Relaxed structures: LiZn2ScSe4

Hydrostatic pressure was applied to LiZn2ScSe4. The atoms and the lattice relaxed at each pressure.

LiZn2ScSe4 (I-42m), relaxed in r2SCAN:
{"group": "I-42m", "cell": {"a": 5.749, "c": 11.77}, "sites": [["Li", "2a", 0, 0, 0], ["Sc", "2b", 0, 0, 0.5], ["Se", "8i", 0.2471, 0.2471, 0.1307], ["Zn", "4d", 0, 0.5, 0.25]]}

LiZn2ScSe4 (I-42m), relaxed in PBEsol0:
{"group": "I-42m", "cell": {"a": 5.704, "c": 11.685}, "sites": [["Li", "2a", 0, 0, 0], ["Sc", "2b", 0, 0, 0.5], ["Se", "8i", 0.2465, 0.2465, 0.1304], ["Zn", "4d", 0, 0.5, 0.25]]}

LiZn2ScSe4 (I-42m), at 0.5 GPa, relaxed in r2SCAN:
{"group": "I-42m", "cell": {"a": 5.729, "c": 11.737}, "sites": [["Li", "2a", 0, 0, 0], ["Sc", "2b", 0, 0, 0.5], ["Se", "8i", 0.2464, 0.2464, 0.1305], ["Zn", "4d", 0, 0.5, 0.25]]}

LiZn2ScSe4 (I-42m), at 0.5 GPa, relaxed in PBEsol:
{"group": "I-42m", "cell": {"a": 5.678, "c": 11.69}, "sites": [["Li", "2a", 0, 0, 0], ["Sc", "2b", 0, 0, 0.5], ["Se", "8i", 0.2457, 0.2457, 0.1304], ["Zn", "4d", 0, 0.5, 0.25]]}

LiZn2ScSe4 (I-42m), at 0.5 GPa, relaxed in PBEsol0:
{"group": "I-42m", "cell": {"a": 5.684, "c": 11.654}, "sites": [["Li", "2a", 0, 0, 0], ["Sc", "2b", 0, 0, 0.5], ["Se", "8i", 0.2458, 0.2458, 0.1302], ["Zn", "4d", 0, 0.5, 0.25]]}

LiZn2ScSe4 (I-42m), at 0.5 GPa, relaxed in HSE06:
{"group": "I-42m", "cell": {"a": 5.758, "c": 11.741}, "sites": [["Li", "2a", 0, 0, 0], ["Sc", "2b", 0, 0, 0.5], ["Se", "8i", 0.2466, 0.2466, 0.1297], ["Zn", "4d", 0, 0.5, 0.25]]}

LiZn2ScSe4 (I-42m), at 1 GPa, relaxed in r2SCAN:
{"group": "I-42m", "cell": {"a": 5.709, "c": 11.705}, "sites": [["Li", "2a", 0, 0, 0], ["Sc", "2b", 0, 0, 0.5], ["Se", "8i", 0.2457, 0.2457, 0.1303], ["Zn", "4d", 0, 0.5, 0.25]]}

LiZn2ScSe4 (I-42m), at 1 GPa, relaxed in PBEsol:
{"group": "I-42m", "cell": {"a": 5.657, "c": 11.659}, "sites": [["Li", "2a", 0, 0, 0], ["Sc", "2b", 0, 0, 0.5], ["Se", "8i", 0.245, 0.245, 0.1303], ["Zn", "4d", 0, 0.5, 0.25]]}

LiZn2ScSe4 (I-42m), at 1 GPa, relaxed in PBEsol0:
{"group": "I-42m", "cell": {"a": 5.665, "c": 11.624}, "sites": [["Li", "2a", 0, 0, 0], ["Sc", "2b", 0, 0, 0.5], ["Se", "8i", 0.2451, 0.2451, 0.1301], ["Zn", "4d", 0, 0.5, 0.25]]}

LiZn2ScSe4 (I-42m), at 1 GPa, relaxed in HSE06:
{"group": "I-42m", "cell": {"a": 5.737, "c": 11.708}, "sites": [["Li", "2a", 0, 0, 0], ["Sc", "2b", 0, 0, 0.5], ["Se", "8i", 0.2459, 0.2459, 0.1295], ["Zn", "4d", 0, 0.5, 0.25]]}

LiZn2ScSe4 (I-42m), at 1.5 GPa, relaxed in r2SCAN:
{"group": "I-42m", "cell": {"a": 5.689, "c": 11.675}, "sites": [["Li", "2a", 0, 0, 0], ["Sc", "2b", 0, 0, 0.5], ["Se", "8i", 0.2451, 0.2451, 0.1302], ["Zn", "4d", 0, 0.5, 0.25]]}

LiZn2ScSe4 (I-42m), at 1.5 GPa, relaxed in PBEsol:
{"group": "I-42m", "cell": {"a": 5.638, "c": 11.63}, "sites": [["Li", "2a", 0, 0, 0], ["Sc", "2b", 0, 0, 0.5], ["Se", "8i", 0.2443, 0.2443, 0.1301], ["Zn", "4d", 0, 0.5, 0.25]]}

LiZn2ScSe4 (I-42m), at 1.5 GPa, relaxed in PBEsol0:
{"group": "I-42m", "cell": {"a": 5.646, "c": 11.595}, "sites": [["Li", "2a", 0, 0, 0], ["Sc", "2b", 0, 0, 0.5], ["Se", "8i", 0.2445, 0.2445, 0.1299], ["Zn", "4d", 0, 0.5, 0.25]]}

LiZn2ScSe4 (I-42m), at 1.5 GPa, relaxed in HSE06:
{"group": "I-42m", "cell": {"a": 5.717, "c": 11.676}, "sites": [["Li", "2a", 0, 0, 0], ["Sc", "2b", 0, 0, 0.5], ["Se", "8i", 0.2452, 0.2452, 0.1294], ["Zn", "4d", 0, 0.5, 0.25]]}
